Relaxed surfaces of Ga2VO4 (Imma)

Miller indices refer to the conventional cell with roughly a = 5.9 Å, b = 6.1 Å, c = 8.5 Å. A slab's termination, or an adsorbate's site, needn't be the most stable one. Unless it was free, the lattice is the bulk crystal's, which may come from another functional.

A (011) slab with O added as an adsorbate (16 Ga, 33 O and 8 V atoms, net moment 1 μB), relaxed in RPBE with the first 39 atoms held:
57
Lattice="5.867 0 0 0 10.6011 0 0 0 24.5805" pbc="T T F"
Ga 2.911 0.202 5.814
Ga 5.854 1.997 6.231
Ga 2.729 6.989 6.161
O 4.29 0.904 7.46
O 2.919 9.108 7.451
O 1.551 0.95 7.551
O 5.845 3.655 7.613
O 1.43 6.218 7.628
O 4.44 6.183 7.575
O 5.825 8.991 7.644
O 2.973 3.694 7.666
V 4.438 4.683 8.433
V 4.316 9.835 8.437
Ga 2.986 1.942 8.513
V 1.349 4.562 8.498
Ga 0.043 7.241 8.473
V 1.512 9.95 8.529
O 2.992 0.181 9.749
O 0.007 0.002 9.811
O 1.557 2.823 9.828
O 4.329 2.824 9.844
O 2.927 5.273 9.839
O 5.831 5.436 9.774
O 1.399 8.142 9.806
O 4.476 8.107 9.767
Ga 0.002 1.85 10.412
Ga 2.937 7.136 10.392
Ga 2.951 3.628 11.049
Ga 5.85 8.924 11.032
Ga 2.931 0.101 11.668
Ga 5.863 5.416 11.689
O 0.007 7.278 12.241
O 4.471 9.727 12.237
O 5.808 1.769 12.331
O 2.926 1.949 12.269
O 1.535 4.41 12.275
O 4.324 4.444 12.313
O 2.97 7.116 12.307
O 1.377 9.728 12.253
V 4.399 7.939 13.544
Ga 0.023 0.031 13.595
V 1.359 2.667 13.592
Ga 2.952 5.312 13.611
V 1.616 8.042 13.631
V 4.427 2.586 13.676
O 2.964 3.568 14.445
O 1.49 6.303 14.439
O 0.053 8.874 14.422
O 1.409 1.036 14.485
O 4.438 1.079 14.518
O 5.847 3.642 14.524
O 4.403 6.288 14.486
O 2.889 8.853 14.494
Ga 0.023 5.404 15.328
Ga 2.706 0.217 15.932
O 0.07 5.426 17.116
Ga 4.968 5.574 18.665

A (011) slab with CO added as an adsorbate (1 C, 16 Ga, 33 O and 8 V atoms, net moment 2.3 μB), relaxed in RPBE with the first 39 atoms held:
58
Lattice="5.867 0 0 0 10.6011 0 0 0 24.5805" pbc="T T F"
Ga 2.911 0.202 5.814
Ga 5.854 1.997 6.231
Ga 2.729 6.989 6.161
O 4.29 0.904 7.46
O 2.919 9.108 7.451
O 1.551 0.95 7.551
O 5.845 3.655 7.613
O 1.43 6.218 7.628
O 4.44 6.183 7.575
O 5.825 8.991 7.644
O 2.973 3.694 7.666
V 4.438 4.683 8.433
V 4.316 9.835 8.437
Ga 2.986 1.942 8.513
V 1.349 4.562 8.498
Ga 0.043 7.241 8.473
V 1.512 9.95 8.529
O 2.992 0.181 9.749
O 0.007 0.002 9.811
O 1.557 2.823 9.828
O 4.329 2.824 9.844
O 2.927 5.273 9.839
O 5.831 5.436 9.774
O 1.399 8.142 9.806
O 4.476 8.107 9.767
Ga 0.002 1.85 10.412
Ga 2.937 7.136 10.392
Ga 2.951 3.628 11.049
Ga 5.85 8.924 11.032
Ga 2.931 0.101 11.668
Ga 5.863 5.416 11.689
O 0.007 7.278 12.241
O 4.471 9.727 12.237
O 5.808 1.769 12.331
O 2.926 1.949 12.269
O 1.535 4.41 12.275
O 4.324 4.444 12.313
O 2.97 7.116 12.307
O 1.377 9.728 12.253
Ga 5.814 0.009 13.568
V 1.42 2.602 13.553
V 4.48 2.716 13.642
Ga 2.891 5.31 13.607
V 4.365 7.867 13.647
V 1.586 7.989 13.584
O 2.974 3.562 14.437
O 5.829 8.856 14.413
O 1.386 1 14.527
O 1.504 6.334 14.452
O 4.361 6.368 14.504
O 2.955 8.895 14.466
O 4.512 1.043 14.624
O 0.016 3.442 14.632
Ga 2.947 10.558 15.846
Ga 0.205 5.552 15.917
Ga 0.021 1.753 16.265
C 2.861 3.397 19.447
O 2.428 3.241 20.489

A (011) slab (16 Ga, 32 O and 8 V atoms, net moment 2.3 μB), relaxed in RPBE with the first 39 atoms held:
56
Lattice="5.867 0 0 0 10.6011 0 0 0 24.5805" pbc="T T F"
Ga 2.911 0.202 5.814
Ga 5.854 1.997 6.231
Ga 2.729 6.989 6.161
O 4.29 0.904 7.46
O 2.919 9.108 7.451
O 1.551 0.95 7.551
O 5.845 3.655 7.613
O 1.43 6.218 7.628
O 4.44 6.183 7.575
O 5.825 8.991 7.644
O 2.973 3.694 7.666
V 4.438 4.683 8.433
V 4.316 9.835 8.437
Ga 2.986 1.942 8.513
V 1.349 4.562 8.498
Ga 0.043 7.241 8.473
V 1.512 9.95 8.529
O 2.992 0.181 9.749
O 0.007 0.002 9.811
O 1.557 2.823 9.828
O 4.329 2.824 9.844
O 2.927 5.273 9.839
O 5.831 5.436 9.774
O 1.399 8.142 9.806
O 4.476 8.107 9.767
Ga 0.002 1.85 10.412
Ga 2.937 7.136 10.392
Ga 2.951 3.628 11.049
Ga 5.85 8.924 11.032
Ga 2.931 0.101 11.668
Ga 5.863 5.416 11.689
O 0.007 7.278 12.241
O 4.471 9.727 12.237
O 5.808 1.769 12.331
O 2.926 1.949 12.269
O 1.535 4.41 12.275
O 4.324 4.444 12.313
O 2.97 7.116 12.307
O 1.377 9.728 12.253
Ga 5.814 0.009 13.568
V 1.42 2.602 13.553
V 4.48 2.716 13.642
Ga 2.891 5.31 13.607
V 4.365 7.867 13.647
V 1.586 7.989 13.584
O 2.974 3.562 14.437
O 5.829 8.856 14.413
O 1.386 1 14.527
O 1.504 6.334 14.452
O 4.361 6.368 14.504
O 2.955 8.895 14.466
O 4.512 1.043 14.624
O 0.016 3.442 14.632
Ga 2.947 10.558 15.846
Ga 0.205 5.552 15.917
Ga 0.021 1.753 16.265

A (011) slab with H added as an adsorbate (16 Ga, 1 H, 32 O and 8 V atoms, net moment 2.1 μB), relaxed in RPBE with the first 39 atoms held:
57
Lattice="5.867 0 0 0 10.6011 0 0 0 24.5805" pbc="T T F"
Ga 2.911 0.202 5.814
Ga 5.854 1.997 6.231
Ga 2.729 6.989 6.161
O 4.29 0.904 7.46
O 2.919 9.108 7.451
O 1.551 0.95 7.551
O 5.845 3.655 7.613
O 1.43 6.218 7.628
O 4.44 6.183 7.575
O 5.825 8.991 7.644
O 2.973 3.694 7.666
V 4.438 4.683 8.433
V 4.316 9.835 8.437
Ga 2.986 1.942 8.513
V 1.349 4.562 8.498
Ga 0.043 7.241 8.473
V 1.512 9.95 8.529
O 2.992 0.181 9.749
O 0.007 0.002 9.811
O 1.557 2.823 9.828
O 4.329 2.824 9.844
O 2.927 5.273 9.839
O 5.831 5.436 9.774
O 1.399 8.142 9.806
O 4.476 8.107 9.767
Ga 0.002 1.85 10.412
Ga 2.937 7.136 10.392
Ga 2.951 3.628 11.049
Ga 5.85 8.924 11.032
Ga 2.931 0.101 11.668
Ga 5.863 5.416 11.689
O 0.007 7.278 12.241
O 4.471 9.727 12.237
O 5.808 1.769 12.331
O 2.926 1.949 12.269
O 1.535 4.41 12.275
O 4.324 4.444 12.313
O 2.97 7.116 12.307
O 1.377 9.728 12.253
V 1.425 2.67 13.539
Ga 5.832 0.023 13.553
V 4.419 2.741 13.595
Ga 2.901 5.345 13.621
V 4.366 7.899 13.642
V 1.558 7.987 13.57
O 5.819 8.896 14.422
O 2.965 3.604 14.469
O 1.503 6.35 14.464
O 4.371 6.4 14.506
O 2.957 8.957 14.488
O 1.427 0.962 14.558
O 0.037 3.412 14.646
O 4.482 0.975 14.653
Ga 2.948 0.044 15.373
Ga 0.192 5.553 15.906
Ga 0.003 1.897 16.291
H 2.878 0.032 16.926

A (011) slab (24 Ga, 48 O and 12 V atoms), relaxed in r2SCAN:
84
Lattice="5.7338 0 0 0 10.3626 0 0 0 29.2766" pbc="T T F"
Ga 0.001 2.044 6.983
Ga 2.867 3.659 7.562
Ga 0.001 8.791 8.37
O 0 0.211 8.46
O 1.348 2.63 8.688
O 4.386 2.631 8.688
O 1.474 7.859 8.712
O 4.261 7.859 8.712
O 2.867 0.047 8.847
O 0 5.243 8.806
O 2.867 5.219 8.823
V 1.437 1.014 9.688
V 4.296 1.014 9.687
Ga 0 3.57 9.681
V 1.467 6.112 9.688
V 4.268 6.112 9.688
Ga 2.868 8.721 9.683
O 0 1.816 10.92
O 2.868 7.093 10.889
O 2.867 1.725 11.032
O 1.345 4.447 11.019
O 4.389 4.447 11.019
O 0 6.886 11.012
O 1.48 9.662 10.998
O 4.253 9.662 10.997
Ga 2.867 3.511 11.593
Ga 0 8.676 11.637
Ga 2.867 0.1 12.18
Ga 0 5.26 12.194
Ga 0 1.873 12.77
Ga 2.867 7.065 12.755
O 2.867 8.839 13.324
O 1.523 0.968 13.429
O 4.211 0.968 13.429
O 0 3.642 13.35
O 1.348 6.149 13.419
O 4.386 6.149 13.419
O 2.867 3.451 13.477
O 0 8.617 13.494
Ga 2.867 1.856 14.629
V 1.433 4.436 14.638
V 4.3 4.436 14.638
Ga 0 7.017 14.648
V 1.433 9.618 14.638
V 4.3 9.618 14.638
O 2.867 0.255 15.782
O 0 5.421 15.8
O 1.344 7.905 15.847
O 4.39 7.905 15.847
O 1.519 2.724 15.858
O 4.214 2.724 15.858
O 2.867 5.231 15.926
O 0 0.034 15.953
Ga 0 1.808 16.522
Ga 2.867 6.999 16.506
Ga 2.867 3.612 17.082
Ga 0 8.772 17.097
Ga 2.867 0.196 17.64
Ga 0 5.361 17.684
O 0 7.147 18.245
O 2.866 1.987 18.264
O 1.522 4.425 18.258
O 4.212 4.426 18.258
O 1.387 9.573 18.279
O 4.347 9.573 18.279
O 5.733 1.779 18.388
O 2.867 7.056 18.357
Ga 5.733 0.152 19.594
V 1.4 2.76 19.588
V 4.333 2.761 19.588
Ga 2.867 5.302 19.596
V 1.429 7.859 19.589
V 4.305 7.858 19.59
O 0 8.825 20.429
O 2.867 3.629 20.47
O 0 3.653 20.453
O 1.393 1.013 20.564
O 4.34 1.013 20.565
O 1.519 6.242 20.589
O 4.215 6.242 20.589
O 2.867 8.661 20.817
Ga 2.866 0.081 20.906
Ga 0 5.213 21.715
Ga 2.866 6.828 22.294

A (211) slab (40 Ga, 80 O and 20 V atoms, net moment 0.6 μB), relaxed in r2SCAN:
140
Lattice="10.3626 0 0 -3.3357 11.3637 0 0 0 26.9359" pbc="T T F"
Ga -1.717 8.517 7.216
Ga 5.238 1.193 7.556
Ga 3.468 6.753 7.61
O 7.265 1.84 7.878
O -0.058 7.59 7.942
O 1.774 1.822 7.968
O 0.931 4.6 8.005
O 5.417 7.45 7.97
O -0.805 10.167 7.976
O 6.198 4.634 8.127
O 4.582 10.322 8.131
V 2.212 3.459 8.498
V 6.025 9.141 8.52
Ga 6.774 6.358 8.641
V 0.746 9.241 8.595
Ga 8.548 0.717 8.656
V 7.753 3.475 8.675
Ga 1.666 0.211 8.774
Ga -0.016 5.941 8.758
O 8.534 5.369 8.997
O 6.904 11.027 9.048
O 4.102 2.618 9.191
O 3.401 5.127 9.163
O 7.679 8.091 9.216
O 2.455 8.311 9.244
O 1.825 10.858 9.153
O 9.341 2.363 9.261
Ga 5.04 4.234 9.558
Ga 3.441 9.933 9.633
O 6.776 3.275 10.339
O 5.113 8.979 10.348
O 7.663 0.286 10.394
O 1.759 3.228 10.423
O 5.989 5.982 10.406
O 2.561 0.419 10.495
O 0.865 6.137 10.496
O 0.086 8.889 10.456
Ga -0.011 2.666 10.724
Ga -1.682 8.355 10.736
Ga 3.449 2.184 10.919
V 2.588 5.043 10.97
V 7.743 5.024 10.978
Ga 1.754 7.87 10.963
V 0.93 10.708 10.969
V 6.089 10.696 10.984
Ga 6.794 1.664 11.279
Ga 5.118 7.366 11.268
O 5.025 1.181 11.583
O 4.246 3.924 11.565
O 3.346 6.842 11.569
O 2.572 9.606 11.6
O 0.061 1.046 11.671
O -0.895 4.042 11.705
O -1.627 6.735 11.66
O -2.563 9.72 11.714
Ga 1.678 0.092 12.234
Ga -0.005 5.779 12.228
O 2.551 1.825 12.765
O 1.625 4.788 12.792
O 0.873 7.506 12.793
O -0.038 10.474 12.82
O 7.73 1.922 12.919
O 6.988 4.66 12.887
O 6.056 7.608 12.922
O 5.317 10.349 12.897
Ga 5.195 4.159 13.154
Ga 3.527 9.849 13.187
V 4.258 0.828 13.468
V 9.44 0.828 13.468
Ga 8.608 3.67 13.462
V 2.591 6.509 13.468
V 7.772 6.509 13.468
Ga 6.936 9.349 13.474
Ga 1.655 3.17 13.748
Ga -0.014 8.86 13.782
O -0.136 2.67 14.039
O -0.874 5.411 14.014
O -1.807 8.359 14.049
O -2.548 11.097 14.017
O 5.219 2.545 14.116
O 4.309 5.513 14.143
O 3.556 8.231 14.144
O 2.63 11.194 14.171
Ga 6.839 1.563 14.702
Ga 5.186 7.24 14.708
O 7.745 3.299 15.222
O 6.076 8.977 15.231
O 8.456 0.609 15.265
O 2.609 3.412 15.336
O 6.808 6.284 15.276
O 3.492 0.474 15.353
O 1.835 6.176 15.367
O 0.935 9.095 15.371
Ga 0.063 5.653 15.668
Ga -1.613 11.355 15.656
V 4.252 2.311 15.967
V 9.455 2.323 15.951
Ga 3.427 5.149 15.973
V 2.593 7.975 15.966
V 7.801 7.995 15.958
Ga 1.732 10.834 16.017
Ga 6.863 4.664 16.2
Ga 5.192 10.353 16.212
O 5.956 1.236 16.441
O 4.317 6.882 16.44
O 0.854 1.369 16.541
O 5.095 4.13 16.48
O -0.808 7.037 16.53
O 3.422 9.791 16.513
O 0.069 4.04 16.588
O -1.594 9.744 16.597
Ga 1.74 3.086 17.303
Ga 0.141 8.785 17.377
O 2.726 4.708 17.691
O 7.865 4.927 17.72
O 1.079 10.401 17.744
O 6.203 10.656 17.675
O 3.356 2.161 17.783
O 1.781 7.892 17.773
O 8.64 1.992 17.888
O 7.01 7.649 17.939
Ga 6.851 1.444 18.162
Ga 5.197 7.078 18.177
Ga -0.031 0.938 18.28
V 4.435 3.778 18.341
Ga -1.593 6.661 18.295
V -2.572 9.543 18.261
V -0.843 3.878 18.416
V 2.969 9.56 18.438
O 0.599 2.697 18.805
O -1.016 8.385 18.809
O 4.25 8.419 18.931
O 5.987 2.852 18.96
O 5.239 5.429 18.993
O -0.236 5.569 18.966
O 3.407 11.197 18.968
O -2.083 11.178 19.058
Ga 1.713 6.266 19.325
Ga 3.279 0.462 19.38
Ga 6.898 4.502 19.719

A (110) slab (24 Ga, 48 O and 12 V atoms, net moment 0.8 μB), relaxed in r2SCAN:
84
Lattice="8.4247 0 0 0 8.3237 0 0 0 27.0294" pbc="T T F"
Ga 7.371 6.938 7.066
O 1.8 1.505 8.289
O 6.467 1.777 8.328
O 6.177 5.875 8.31
O 2.248 5.97 8.316
O 8.379 3.674 8.388
V 6.367 3.839 8.424
O 4.139 7.83 8.416
Ga 8.37 1.732 8.506
O 4.391 4.004 8.481
Ga 4.184 5.902 8.507
O 0.039 7.972 8.5
V 2.132 7.975 8.482
Ga 1.16 4.771 9.246
Ga 5.337 0.636 9.277
Ga 4.201 3.682 10.334
V 2.097 1.623 10.366
O 2.237 3.707 10.373
O 6.225 3.713 10.439
V 6.327 5.791 10.394
Ga 8.379 7.822 10.405
O 1.978 7.864 10.444
O 6.411 7.879 10.412
O 0.008 1.53 10.481
O 4.208 1.683 10.451
O 4.237 5.738 10.489
O 0.008 5.815 10.47
Ga 7.298 2.618 11.484
Ga 3.093 6.79 11.498
V 2.107 3.614 12.441
O 4.207 3.551 12.416
O 8.411 7.7 12.437
O 2.233 1.543 12.46
Ga 4.217 1.548 12.452
O 6.186 1.532 12.511
Ga 0.001 5.676 12.455
O 1.975 5.693 12.498
O 6.445 5.702 12.487
V 6.309 7.777 12.467
O 0.01 3.672 12.558
O 4.22 7.864 12.56
Ga 1.114 0.464 13.514
Ga 5.326 4.611 13.516
O 4.222 1.403 14.471
O 1.973 3.544 14.519
O 0.007 5.536 14.47
O 2.233 7.697 14.543
O 6.188 7.707 14.531
V 6.319 1.462 14.588
O 8.419 1.525 14.613
Ga 0.005 3.528 14.578
O 6.445 3.533 14.57
V 2.097 5.623 14.563
O 4.199 5.699 14.593
Ga 4.214 7.723 14.575
Ga 3.085 2.457 15.546
Ga 7.306 6.609 15.532
O 4.22 3.546 16.549
O 0.025 7.661 16.54
O 2.012 1.363 16.591
O 8.421 3.392 16.578
O 2.199 5.521 16.617
O 6.19 5.535 16.586
Ga 4.167 5.578 16.625
V 2.114 7.609 16.636
O 4.22 7.585 16.559
O 6.449 1.369 16.657
Ga 8.414 1.394 16.695
V 6.31 3.453 16.664
Ga 5.373 0.305 17.783
Ga 1.125 4.44 17.752
O 0.179 1.071 18.548
Ga 4.158 3.344 18.523
O 4.252 5.427 18.53
V 6.345 5.424 18.548
Ga 8.396 7.498 18.523
V 2.155 1.236 18.605
O 4.166 1.402 18.642
O 8.351 5.569 18.614
O 2.255 3.298 18.701
O 6.012 3.57 18.74
O 6.46 7.429 18.714
O 1.965 7.524 18.719
Ga 3.159 6.461 19.964

A (001) slab (16 Ga, 32 O and 8 V atoms), relaxed in r2SCAN with the first 25 atoms held:
56
Lattice="5.7338 0 0 0 6.034 0 0 0 30.5718" pbc="T T F"
V 1.433 1.508 11.627
V 4.3 1.508 11.627
O 0 3.024 11.761
O 0 6.027 11.761
Ga 2.867 4.525 12.598
Ga 0 0 13.733
O 1.351 1.508 13.728
O 4.383 1.508 13.728
Ga 0 3.017 13.733
O 1.351 4.525 13.737
O 4.383 4.525 13.737
Ga 2.867 1.508 14.867
O 0 0.007 15.705
O 0 3.01 15.705
V 1.433 4.525 15.839
V 4.3 4.525 15.839
O 2.867 0.007 15.973
O 2.867 3.01 15.973
Ga 0 1.508 16.811
Ga 2.867 0 17.945
O 1.516 1.508 17.95
O 4.218 1.508 17.95
Ga 2.867 3.017 17.945
O 1.516 4.525 17.94
O 4.218 4.525 17.94
O 0 3.129 7.44
O 0 5.922 7.44
V 1.42 4.525 7.53
V 4.315 4.525 7.53
O 2.867 3.232 7.621
O 2.867 5.819 7.621
Ga 0 1.508 8.338
Ga 2.867 0.028 9.503
O 1.517 1.508 9.533
O 4.217 1.508 9.533
Ga 2.867 2.989 9.503
O 1.504 4.525 9.556
O 4.23 4.525 9.556
Ga 0 4.525 10.66
O 2.867 0.002 11.505
O 2.867 3.015 11.505
Ga 0 4.525 19.037
O 2.867 3.037 19.938
O 2.867 6.014 19.938
O 0 0.009 20.095
V 1.452 1.508 20.061
V 4.282 1.508 20.061
O 0 3.008 20.095
Ga 2.867 4.525 21.102
Ga 0 3.064 22.022
Ga 0 5.987 22.022
O 1.275 1.508 22.168
O 4.459 1.508 22.168
O 1.305 4.525 22.18
O 4.428 4.525 22.18
Ga 2.867 1.508 23.511

A (011) slab (24 Ga, 48 O and 12 V atoms), relaxed in r2SCAN with the first 28 atoms held:
84
Lattice="5.7338 0 0 0 10.3626 0 0 0 28.7108" pbc="T T F"
Ga 2.867 3.602 12.186
Ga 0 8.784 12.186
Ga 2.867 0.222 12.751
Ga 0 5.403 12.751
O 2.867 1.995 13.328
O 0 7.176 13.328
O 1.516 4.477 13.415
O 4.218 4.477 13.415
O 1.351 9.658 13.415
O 4.383 9.658 13.415
O 0 1.777 13.484
O 2.867 6.958 13.484
Ga 0 0.178 14.638
V 1.433 2.768 14.638
V 4.3 2.768 14.638
Ga 2.867 5.359 14.638
V 1.433 7.95 14.638
V 4.3 7.95 14.638
O 2.867 3.76 15.792
O 0 8.941 15.792
O 1.351 1.06 15.862
O 4.383 1.06 15.862
O 0 3.542 15.949
O 1.516 6.241 15.862
O 4.218 6.241 15.862
O 2.867 8.723 15.949
Ga 2.867 0.134 16.525
Ga 0 5.315 16.525
Ga 2.867 0.212 7.03
Ga 0 5.394 7.03
Ga 0 1.896 7.538
Ga 2.867 7.077 7.538
O 1.492 0.971 8.702
O 4.242 0.971 8.702
O 0 3.708 8.67
O 1.375 6.152 8.702
O 4.359 6.152 8.702
O 2.867 8.889 8.67
O 2.867 3.599 8.815
O 0 8.78 8.815
Ga 2.867 1.918 9.648
Ga 0 7.099 9.648
V 1.402 4.506 9.695
V 4.332 4.506 9.695
V 1.465 9.688 9.695
V 4.269 9.688 9.695
O 2.867 0.262 10.912
O 0 5.443 10.912
O 0 0.046 11.026
O 1.496 2.823 11.012
O 4.238 2.823 11.012
O 2.867 5.227 11.026
O 1.371 8.004 11.012
O 4.363 8.004 11.012
Ga 0 1.848 11.585
Ga 2.867 7.03 11.585
Ga 0 1.933 17.099
Ga 2.867 7.114 17.099
Ga 2.867 3.698 17.645
Ga 0 8.88 17.645
O 0 0.303 18.264
O 1.381 2.73 18.277
O 4.353 2.73 18.277
O 2.867 5.484 18.264
O 1.486 7.911 18.277
O 4.248 7.911 18.277
O 2.867 0.104 18.391
O 0 5.286 18.391
V 1.445 1.059 19.585
V 4.289 1.059 19.585
Ga 0 3.657 19.623
V 1.422 6.24 19.585
V 4.312 6.24 19.585
Ga 2.867 8.838 19.623
O 0 1.99 20.468
O 2.867 7.171 20.468
O 1.388 4.535 20.586
O 4.346 4.535 20.586
O 1.479 9.716 20.586
O 4.255 9.716 20.586
O 2.867 1.853 20.69
O 0 7.034 20.69
Ga 2.867 3.609 20.91
Ga 0 8.791 20.91

A (211) slab (40 Ga, 80 O and 20 V atoms), relaxed in r2SCAN with the first 46 atoms held:
140
Lattice="10.3626 0 0 -3.3357 11.3637 0 0 0 26.3868" pbc="T T F"
Ga 5.137 4.522 11.278
Ga 3.47 10.204 11.278
O 4.299 1.072 11.539
O 2.631 6.754 11.539
O 8.764 3.889 11.648
O 3.364 4.024 11.569
O 7.096 9.571 11.648
O 1.696 9.706 11.569
O 9.481 1.155 11.681
O 7.813 6.837 11.681
Ga 0 2.893 12.23
Ga -1.668 8.575 12.23
O 1.599 1.897 12.813
O 0.882 4.631 12.779
O -0.069 7.579 12.813
O -0.786 10.313 12.779
O 6.999 1.762 12.891
O 6.063 4.714 12.922
O 5.331 7.444 12.891
O 4.396 10.396 12.922
Ga 5.225 1.264 13.182
Ga 3.557 6.946 13.182
Ga 8.606 0.775 13.468
V 2.591 3.616 13.468
V 7.772 3.616 13.468
Ga 6.938 6.457 13.468
V 0.923 9.298 13.468
V 6.104 9.298 13.468
Ga 1.624 0.287 13.753
Ga -0.044 5.969 13.753
O 9.481 2.518 14.014
O 8.545 5.471 14.044
O 7.813 8.2 14.014
O 6.878 11.153 14.044
O 3.582 5.336 14.123
O 1.914 11.018 14.123
O 4.299 2.601 14.156
O 2.631 8.283 14.156
Ga 5.181 4.34 14.706
Ga 3.513 10.021 14.706
O 7.731 0.396 15.255
O 6.78 3.343 15.288
O 6.063 6.078 15.255
O 5.113 9.025 15.288
O 1.817 3.208 15.367
O 0.149 8.89 15.367
Ga 10.328 0.022 7.191
Ga 8.66 5.704 7.191
Ga 3.538 3.9 7.6
Ga 1.87 9.582 7.6
O 5.478 4.58 7.938
O -0.041 4.737 7.919
O 3.81 10.261 7.938
O -1.709 10.419 7.919
O 0.868 1.67 7.98
O -0.8 7.352 7.98
O 6.238 1.761 8.137
O 4.57 7.443 8.137
V 7.711 0.612 8.506
V 6.043 6.294 8.506
V 2.429 0.705 8.572
V 0.761 6.387 8.572
Ga 6.826 3.519 8.662
Ga 5.158 9.201 8.662
Ga -0.012 3.091 8.751
Ga -1.68 8.772 8.751
O 8.551 2.538 9.013
O 6.883 8.22 9.013
O 3.51 2.313 9.143
O 1.842 7.995 9.143
O 7.715 5.252 9.187
O 2.461 5.44 9.212
O 6.047 10.934 9.187
O 0.793 11.122 9.212
Ga 5.114 1.369 9.657
Ga 3.446 7.051 9.657
O 6.814 0.432 10.329
O 5.146 6.113 10.329
O 1.788 0.358 10.439
O 6.031 3.138 10.404
O 0.121 6.04 10.439
O 4.363 8.82 10.404
O 0.876 3.261 10.473
O -0.792 8.943 10.473
Ga 8.717 5.497 10.713
Ga 7.049 11.179 10.713
Ga 1.773 5.001 10.945
Ga 0.106 10.683 10.945
V 2.606 2.183 10.986
V 7.773 2.156 10.977
V 6.106 7.838 10.977
V 0.938 7.865 10.986
O 2.587 0.489 15.345
O 0.919 6.171 15.345
Ga 0.041 2.733 15.671
Ga -1.627 8.415 15.671
V 2.569 5.038 15.935
V 0.901 10.72 15.935
Ga 3.399 2.214 15.992
V 7.774 5.083 15.965
Ga 1.731 7.896 15.992
V 6.107 10.765 15.965
Ga 6.858 1.746 16.246
Ga 5.191 7.428 16.246
O 4.288 3.967 16.419
O 2.621 9.649 16.419
O 5.08 1.173 16.52
O -0.821 4.121 16.543
O 3.412 6.855 16.52
O -2.489 9.803 16.543
O 0.058 1.132 16.606
O -1.609 6.814 16.606
Ga 1.771 0.167 17.331
Ga 0.103 5.849 17.331
O 2.73 1.781 17.725
O 7.881 2.016 17.708
O 1.062 7.463 17.725
O 6.213 7.698 17.708
O 1.742 4.967 17.756
O 0.075 10.649 17.756
O 6.947 4.725 17.914
O 5.279 10.407 17.914
Ga 5.147 4.193 18.144
Ga 3.479 9.875 18.144
Ga 8.671 3.687 18.273
Ga 7.003 9.369 18.273
V 9.498 0.941 18.382
V 4.594 0.956 18.413
V 2.926 6.638 18.413
V 7.831 6.622 18.382
O -1.076 5.444 18.788
O -2.744 11.126 18.788
O 5.032 2.568 18.95
O 4.179 5.513 18.928
O 3.364 8.25 18.95
O 2.512 11.195 18.928
O -0.415 2.606 19.104
O -2.082 8.288 19.104
Ga 1.68 3.317 19.316
Ga 0.012 8.999 19.316

A (110) slab (24 Ga, 48 O and 12 V atoms), relaxed in r2SCAN with the first 28 atoms held:
84
Lattice="8.4247 0 0 0 8.3237 0 0 0 26.0499" pbc="T T F"
Ga 3.078 2.856 11.436
Ga 7.29 7.018 11.436
O 8.42 3.787 12.416
O 4.208 7.949 12.416
Ga 0 1.763 12.476
O 1.972 1.768 12.471
O 6.453 1.757 12.48
V 6.319 3.844 12.476
O 4.217 3.9 12.535
O 2.24 5.919 12.48
Ga 4.212 5.924 12.476
O 6.184 5.93 12.471
V 2.106 8.005 12.476
O 0.005 8.062 12.535
Ga 5.347 0.669 13.515
Ga 1.134 4.831 13.515
O 0.005 1.6 14.494
O 2.24 3.743 14.549
O 4.217 5.762 14.494
O 6.453 7.904 14.549
V 2.106 1.657 14.554
O 4.208 1.713 14.613
Ga 4.212 3.737 14.554
O 6.184 3.732 14.559
V 6.319 5.818 14.554
O 8.42 5.875 14.613
Ga 0 7.899 14.554
O 1.972 7.894 14.559
Ga 7.291 3.046 7.054
Ga 3.079 7.207 7.054
O 6.099 1.92 8.283
O 2.248 1.982 8.31
O 1.887 6.081 8.283
O 6.46 6.144 8.31
O 4.168 3.907 8.38
V 2.139 4.043 8.373
O 0.051 4.134 8.449
O 8.38 8.069 8.38
V 6.351 8.205 8.373
O 4.263 8.296 8.449
Ga 4.157 1.979 8.5
Ga 8.369 6.141 8.5
Ga 1.139 0.847 9.29
Ga 5.351 5.009 9.29
V 6.322 1.854 10.379
O 1.983 3.943 10.403
O 6.441 3.935 10.406
Ga 8.412 3.901 10.376
V 2.11 6.016 10.379
O 2.229 8.097 10.406
Ga 4.2 8.063 10.376
O 6.196 8.104 10.403
O 4.233 1.777 10.453
O 0 1.901 10.459
O 0.021 5.939 10.453
O 4.212 6.063 10.459
Ga 7.306 2.655 15.57
Ga 3.094 6.817 15.569
O 0.034 3.733 16.533
O 4.246 7.895 16.533
O 2.209 1.586 16.626
O 6.214 1.557 16.586
O 4.192 3.623 16.56
O 2.002 5.719 16.586
O 6.422 5.747 16.626
O 8.405 7.785 16.56
Ga 4.18 1.627 16.679
V 2.104 3.656 16.652
Ga 8.392 5.789 16.679
V 6.316 7.817 16.652
Ga 1.132 0.515 17.777
Ga 5.345 4.677 17.777
O 4.364 1.369 18.528
Ga 8.372 3.58 18.518
O 0.151 5.531 18.528
Ga 4.159 7.742 18.518
V 6.343 1.416 18.581
O 8.335 1.62 18.618
V 2.131 5.578 18.581
O 4.123 5.782 18.618
O 6.452 3.486 18.669
O 1.864 3.686 18.657
O 2.24 7.648 18.669
O 6.076 7.848 18.657
